Relaxed crystal structures

Y3Zr2Sb3 (P63/mcm), relaxed in r2SCAN:
{"group": "P6_3/mcm", "cell": {"a": 8.813, "c": 6.018}, "sites": [["Y", "6g", 0.2527, 0, 0.25], ["Zr", "4d", "1/3", "2/3", 0], ["Sb", "6g", 0.6086, 0, 0.25]]}

Y3Zr2Sb3 (P4/mmm), relaxed in r2SCAN:
{"group": "P4/mmm", "cell": {"a": 4.313, "c": 11.529}, "sites": [["Zr", "2f", 0, 0.5, 0], ["Y", "2h", 0.5, 0.5, 0.2446], ["Y", "1b", 0, 0, 0.5], ["Sb", "2g", 0, 0, 0.1954], ["Sb", "1d", 0.5, 0.5, 0.5]]}
